Relaxed crystal structures

CuSnOF7 (P4mm), relaxed in r2SCAN+rVV10:
{"group": "P4mm", "cell": {"a": 5.99, "c": 7.704}, "sites": [["Cu", "1a", 0, 0, 0], ["Cu", "1a", 0, 0, 0.4934], ["Sn", "2c", 0.5, 0, 0.7459], ["O", "1b", 0.5, 0.5, 0.0395], ["O", "1b", 0.5, 0.5, 0.1941], ["F", "1a", 0, 0, 0.2468], ["F", "1b", 0.5, 0.5, 0.495], ["F", "4d", 0.2908, 0.2908, 0.7485], ["F", "4e", 0.3084, 0, 0.5239], ["F", "4e", 0.309, 0, 0.9706]]}

CuSnOF7 (C2/m), relaxed in r2SCAN+rVV10:
{"group": "I2/m", "cell": {"a": 7.058, "b": 10.942, "c": 7.153, "beta": 89.94}, "sites": [["Cu", "2a", 0, 0, 0], ["Cu", "2d", 0.5, 0, 0], ["Sn", "4f", 0.75, 0.25, 0.25], ["O", "4i", 0.0799, 0, 0.483], ["F", "4i", 0.2496, 0, 0.0807], ["F", "8j", 0.7569, 0.1954, 0.5038], ["F", "8j", 0.9499, 0.1262, 0.185], ["F", "8j", 0.5535, 0.1224, 0.1877]]}

CuSnOF7 (P-1), relaxed in r2SCAN+rVV10:
{"group": "P-1", "cell": {"a": 4.943, "b": 4.964, "c": 35.195, "alpha": 87.09, "beta": 87.62, "gamma": 60.57}, "sites": [["Cu", "2i", 0.0041, 0.0717, 0.3512], ["Cu", "2i", 0.005, 0.1511, 0.1582], ["Cu", "2i", 0.3406, 0.4279, 0.2925], ["Sn", "2i", 0.3269, 0.2122, 0.7747], ["Sn", "2i", 0.3398, 0.2824, 0.5817], ["Sn", "2i", 0.3408, 0.5107, 0.092], ["O", "2i", 0.0723, 0.1893, 0.0104], ["O", "2i", 0.1313, 0.9422, 0.4995], ["O", "2i", 0.2699, 0.1889, 0.9913], ["F", "2i", 0.0071, 0.4695, 0.9329], ["F", "2i", 0.0111, 0.743, 0.2569], ["F", "2i", 0.0151, 0.6106, 0.5533], ["F", "2i", 0.0173, 0.5415, 0.8076], ["F", "2i", 0.0335, 0.2359, 0.6193], ["F", "2i", 0.0336, 0.8273, 0.1302], ["F", "2i", 0.0436, 0.3772, 0.3205], ["F", "2i", 0.2902, 0.8922, 0.8071], ["F", "2i", 0.3023, 0.6017, 0.6195], ["F", "2i", 0.3078, 0.7581, 0.3198], ["F", "2i", 0.3141, 0.1915, 0.1299], ["F", "2i", 0.3142, 0.8904, 0.6805], ["F", "2i", 0.3185, 0.7019, 0.445], ["F", "2i", 0.3353, 0.8531, 0.0633], ["F", "2i", 0.3376, 0.029, 0.381], ["F", "2i", 0.3379, 0.8288, 0.1936], ["F", "2i", 0.3448, 0.5253, 0.8703], ["F", "2i", 0.3482, 0.8013, 0.9392], ["F", "2i", 0.3593, 0.9489, 0.5539], ["F", "2i", 0.362, 0.1192, 0.2574], ["F", "2i", 0.3625, 0.5322, 0.7423]]}

CuSnOF7 (P21/c), relaxed in r2SCAN+rVV10:
{"group": "P2_1/c", "cell": {"a": 14.324, "b": 4.81, "c": 7.398, "beta": 86.02}, "sites": [["Cu", "4e", 0.0884, 0.7507, 0.7557], ["Sn", "4e", 0.2815, 0.2567, 0.7734], ["O", "4e", 0.5217, 0.0908, -0.0336], ["F", "4e", 0.2067, 0.9321, 0.6947], ["F", "4e", 0.154, 0.4236, 0.8256], ["F", "4e", 0.0913, 0.873, 1.0052], ["F", "4e", 0.9749, 0.5693, 0.8111], ["F", "4e", 0.2722, 0.0813, 1.0223], ["F", "4e", 0.3347, 0.586, 0.8655], ["F", "4e", 0.3987, 0.0895, 0.7022]]}

CuSnOF7 (P-1), relaxed in r2SCAN+rVV10:
{"group": "P-1", "cell": {"a": 14.283, "b": 5.28, "c": 7.411, "alpha": 83.06, "beta": 70.78, "gamma": 75.77}, "sites": [["Cu", "2i", 0.0907, 0.7033, 0.6971], ["Cu", "2i", 0.0867, 0.6975, 0.197], ["Sn", "2i", 0.2854, 0.1038, 0.5743], ["Sn", "2i", 0.2769, 0.0766, 0.0968], ["O", "2i", 0.5003, 0.5464, 0.8223], ["O", "2i", 0.441, 0.4826, 0.7726], ["F", "2i", 0.2101, 0.8197, 0.6934], ["F", "2i", 0.2059, 0.4463, 0.0596], ["F", "2i", 0.1599, 0.3457, 0.7285], ["F", "2i", 0.1517, 0.9839, 0.0851], ["F", "2i", 0.0445, 0.7242, 0.9721], ["F", "2i", 0.1341, 0.6771, 0.4194], ["F", "2i", 0.9767, 0.5814, 0.7019], ["F", "2i", 0.9728, 0.9454, 0.3276], ["F", "2i", 0.3328, 0.0552, 0.8085], ["F", "2i", 0.2113, 0.1349, 0.3793], ["F", "2i", 0.3447, 0.3983, 0.4832], ["F", "2i", 0.3298, 0.7136, 0.13], ["F", "2i", 0.4034, 0.8546, 0.4484], ["F", "2i", 0.3957, 0.1823, 0.0924]]}

CuSnOF7 (P1), relaxed in r2SCAN+rVV10:
{"group": "P1", "cell": {"a": 4.92, "b": 7.292, "c": 13.82, "alpha": 96.56, "beta": 100.01, "gamma": 90.02}, "sites": [["Cu", "1a", 0, 0, 0], ["Cu", "1a", 0.0032, 0.5021, 0.0047], ["Cu", "1a", 0.4035, 0.9218, 0.8134], ["Cu", "1a", 0.5895, 0.5796, 0.1914], ["Sn", "1a", 0.1937, 0.6864, 0.392], ["Sn", "1a", 0.3969, 0.4164, 0.8032], ["Sn", "1a", 0.5903, 0.0858, 0.2014], ["Sn", "1a", 0.8079, 0.8134, 0.6133], ["O", "1a", 0.1385, 0.2473, 0.5715], ["O", "1a", 0.1559, 0.1487, 0.5006], ["O", "1a", 0.5311, 0.2353, 0.4395], ["O", "1a", 0.6386, 0.3576, 0.494], ["F", "1a", 0.0432, 0.3062, 0.7497], ["F", "1a", 0.0541, 0.4552, 0.4147], ["F", "1a", 0.1195, 0.7512, 0.0023], ["F", "1a", 0.1228, 0.0151, 0.8794], ["F", "1a", 0.1682, 0.9338, 0.6812], ["F", "1a", 0.2439, 0.4869, 0.1252], ["F", "1a", 0.2622, 0.6798, 0.8141], ["F", "1a", 0.2895, 0.1965, 0.2549], ["F", "1a", 0.3009, 0.4115, 0.9382], ["F", "1a", 0.3593, 0.9146, 0.3812], ["F", "1a", 0.3627, 0.0906, 0.0664], ["F", "1a", 0.4487, 0.8216, 0.1903], ["F", "1a", 0.4542, 0.694, 0.5287], ["F", "1a", 0.4819, 0.5618, 0.3234], ["F", "1a", 0.5164, 0.445, 0.6811], ["F", "1a", 0.5517, 0.1598, 0.8097], ["F", "1a", 0.6511, 0.9061, 0.9345], ["F", "1a", 0.6567, 0.0489, 0.5939], ["F", "1a", 0.6791, 0.8132, 0.7423], ["F", "1a", 0.7193, 0.5963, 0.0705], ["F", "1a", 0.7407, 0.3418, 0.1942], ["F", "1a", 0.764, 0.5148, 0.8805], ["F", "1a", 0.827, 0.0641, 0.3247], ["F", "1a", 0.8829, 0.9874, 0.1245], ["F", "1a", 0.8861, 0.251, 0.0023], ["F", "1a", 0.9301, 0.8155, 0.4763], ["F", "1a", 0.9332, 0.6876, 0.2641], ["F", "1a", 0.9781, 0.582, 0.6179]]}

CuSnOF7 (P1), relaxed in r2SCAN+rVV10:
{"group": "P1", "cell": {"a": 5.365, "b": 7.268, "c": 13.355, "alpha": 103.92, "beta": 99.68, "gamma": 95.86}, "sites": [["Cu", "1a", 0, 0, 0], ["Cu", "1a", 0.0051, 0.5028, 0.0066], ["Cu", "1a", 0.4142, 0.9147, 0.8176], ["Cu", "1a", 0.5996, 0.5923, 0.191], ["Sn", "1a", 0.2117, 0.7156, 0.3947], ["Sn", "1a", 0.3998, 0.3995, 0.8069], ["Sn", "1a", 0.5842, 0.0855, 0.1964], ["Sn", "1a", 0.8247, 0.8325, 0.6184], ["O", "1a", 0.0509, 0.2908, 0.5115], ["O", "1a", 0.1777, 0.4157, 0.5774], ["O", "1a", 0.5173, 0.2578, 0.4251], ["O", "1a", 0.6461, 0.3328, 0.5066], ["F", "1a", 0.0282, 0.7754, 0.0481], ["F", "1a", 0.0493, 0.2995, 0.747], ["F", "1a", 0.1214, 0.8802, 0.8785], ["F", "1a", 0.1792, 0.443, 0.3568], ["F", "1a", 0.1919, 0.9285, 0.6897], ["F", "1a", 0.247, 0.5011, 0.1274], ["F", "1a", 0.248, 0.9811, 0.4597], ["F", "1a", 0.2817, 0.0298, 0.2478], ["F", "1a", 0.2876, 0.5377, 0.938], ["F", "1a", 0.3507, 0.1013, 0.0649], ["F", "1a", 0.39, 0.6475, 0.7621], ["F", "1a", 0.4471, 0.1817, 0.8742], ["F", "1a", 0.4711, 0.7004, 0.5274], ["F", "1a", 0.5008, 0.7305, 0.3182], ["F", "1a", 0.5126, 0.2824, 0.6814], ["F", "1a", 0.5837, 0.8045, 0.1328], ["F", "1a", 0.6155, 0.3759, 0.2464], ["F", "1a", 0.6575, 0.9015, 0.9335], ["F", "1a", 0.6905, 0.9593, 0.7424], ["F", "1a", 0.7315, 0.4685, 0.0757], ["F", "1a", 0.7562, 0.5091, 0.8837], ["F", "1a", 0.786, 0.0253, 0.5471], ["F", "1a", 0.8082, 0.0945, 0.3261], ["F", "1a", 0.8471, 0.609, 0.6676], ["F", "1a", 0.8719, 0.1263, 0.1234], ["F", "1a", 0.9472, 0.6799, 0.4868], ["F", "1a", 0.9503, 0.7081, 0.2698], ["F", "1a", 0.981, 0.2317, 0.9575]]}

CuSnOF7 (Pc), relaxed in r2SCAN+rVV10:
{"group": "Pc", "cell": {"a": 7.298, "b": 4.919, "c": 27.372, "beta": 98.64}, "sites": [["Cu", "2a", 0, 0.236, 0], ["Cu", "2a", 0.0159, 0.2549, 0.5941], ["Cu", "2a", 0.0309, 0.2545, 0.1882], ["Cu", "2a", 0.5158, 0.2558, 0.5941], ["Sn", "2a", 0.0064, 0.257, 0.3994], ["Sn", "2a", 0.0236, 0.2487, 0.7885], ["Sn", "2a", 0.4999, 0.2319, 0.9937], ["Sn", "2a", 0.5319, 0.2562, 0.1946], ["O", "2a", 0.4138, 0.3502, 0.3453], ["O", "2a", 0.4776, 0.4038, 0.31], ["O", "2a", 0.5327, 0.0595, 0.8753], ["O", "2a", 0.6269, 0.1363, 0.8474], ["F", "2a", 0.0709, 0.4569, 0.463], ["F", "2a", 0.0743, 0.4271, 0.0593], ["F", "2a", 0.0909, 0.4365, 0.6547], ["F", "2a", 0.0931, 0.4389, 0.8569], ["F", "2a", 0.1099, 0.4261, 0.2542], ["F", "2a", 0.2398, 0.0855, 0.4049], ["F", "2a", 0.2436, 0.096, 0.0005], ["F", "2a", 0.2683, 0.106, 0.7983], ["F", "2a", 0.2681, 0.1398, 0.595], ["F", "2a", 0.273, 0.1058, 0.1905], ["F", "2a", 0.4154, 0.4115, 0.9327], ["F", "2a", 0.4407, 0.4378, 0.5329], ["F", "2a", 0.4486, 0.4138, 0.7202], ["F", "2a", 0.4608, 0.4206, 0.1264], ["F", "2a", 0.5709, 0.068, 0.062], ["F", "2a", 0.5839, 0.0973, 0.468], ["F", "2a", 0.591, 0.0732, 0.6553], ["F", "2a", 0.6219, 0.0749, 0.2552], ["F", "2a", 0.7585, 0.3843, 0.9982], ["F", "2a", 0.7638, 0.3707, 0.5934], ["F", "2a", 0.7641, 0.408, 0.3878], ["F", "2a", 0.7877, 0.3957, 0.188], ["F", "2a", 0.79, 0.4175, 0.7859], ["F", "2a", 0.916, 0.0631, 0.9341], ["F", "2a", 0.9409, 0.0732, 0.5336], ["F", "2a", 0.9466, 0.0626, 0.3311], ["F", "2a", 0.9575, 0.0642, 0.1288], ["F", "2a", 0.9587, 0.0547, 0.7244]]}

CuSnOF7 (P-1), relaxed in r2SCAN+rVV10:
{"group": "P-1", "cell": {"a": 27.471, "b": 4.926, "c": 7.285, "alpha": 89.97, "beta": 81.55, "gamma": 90.43}, "sites": [["Cu", "2i", 0.0456, 0.252, 0.2403], ["Cu", "2i", 0.0473, 0.252, 0.7397], ["Cu", "2i", 0.1409, 0.7578, 0.7225], ["Cu", "2i", 0.451, 0.2563, 0.7571], ["Sn", "2i", 0.1461, 0.7658, 0.2232], ["Sn", "2i", 0.2409, 0.2539, 0.7322], ["Sn", "2i", 0.4476, 0.2553, 0.2574], ["Sn", "2i", 0.3511, 0.7514, 0.7438], ["O", "2i", 0.3345, 0.3823, 0.1865], ["O", "2i", 0.2952, 0.3606, 0.1471], ["O", "2i", 0.2628, 0.9627, 0.271], ["O", "2i", 0.2939, 0.8559, 0.3361], ["F", "2i", 0.1069, 0.4373, 0.1644], ["F", "2i", 0.0785, 0.9275, 0.2929], ["F", "2i", 0.0471, 0.3659, 0.49], ["F", "2i", 0.0809, 0.5639, 0.7959], ["F", "2i", 0.1064, 0.0711, 0.664], ["F", "2i", 0.1398, 0.8982, 0.964], ["F", "2i", 0.142, 0.6124, 0.4837], ["F", "2i", 0.2055, 0.9332, 0.6414], ["F", "2i", 0.1773, 0.4478, 0.7976], ["F", "2i", 0.3078, 0.0568, 0.6645], ["F", "2i", 0.236, 0.081, 0.9656], ["F", "2i", 0.2512, 0.4112, 0.4913], ["F", "2i", 0.1712, 0.0965, 0.3082], ["F", "2i", 0.2069, 0.5893, 0.1416], ["F", "2i", 0.0462, 0.1378, -0.0107], ["F", "2i", 0.9863, 0.0663, 0.3127], ["F", "2i", 0.0123, 0.5657, 0.1887], ["F", "2i", 0.4523, 0.3997, 0.5157], ["F", "2i", 0.4509, 0.1067, 0.9956], ["F", "2i", 0.3847, 0.4282, 0.8329], ["F", "2i", 0.4154, 0.9436, 0.6826], ["F", "2i", 0.2833, 0.5567, 0.8189], ["F", "2i", 0.3529, 0.5809, 0.5108], ["F", "2i", 0.3409, 0.8984, 0.9877], ["F", "2i", 0.4218, 0.5837, 0.1736], ["F", "2i", 0.3865, 0.0759, 0.3449], ["F", "2i", 0.514, 0.063, 0.6779], ["F", "2i", 0.4846, 0.5778, 0.8182]]}

CuSnOF7 (P-1), relaxed in r2SCAN+rVV10:
{"group": "P-1", "cell": {"a": 4.834, "b": 7.355, "c": 14.908, "alpha": 73.06, "beta": 83.61, "gamma": 89.38}, "sites": [["Cu", "2i", 0.2194, 0.2164, 0.0875], ["Cu", "2i", 0.2161, 0.7152, 0.0901], ["Sn", "2i", 0.3433, 0.8515, 0.7195], ["Sn", "2i", 0.3591, 0.3566, 0.7135], ["O", "2i", 0.1928, 0.2581, 0.4859], ["O", "2i", -0.0049, 0.8452, 0.4808], ["F", "2i", 0.0123, 0.4018, 0.7891], ["F", "2i", 0.0298, 0.7866, 0.6669], ["F", "2i", 0.0798, 0.3222, 0.9731], ["F", "2i", 0.0952, 0.9646, 0.0918], ["F", "2i", 0.1371, 0.7399, 0.847], ["F", "2i", 0.1788, 0.1028, 0.7253], ["F", "2i", 0.2305, 0.4835, 0.5954], ["F", "2i", 0.341, 0.4635, 0.0919], ["F", "2i", 0.2966, 0.716, 0.3403], ["F", "2i", 0.3562, 0.1008, 0.2075], ["F", "2i", 0.4616, 0.0265, 0.4012], ["F", "2i", 0.4365, 0.8272, 0.9745], ["F", "2i", 0.4856, 0.2467, 0.8423], ["F", "2i", 0.4773, 0.399, 0.2763]]}
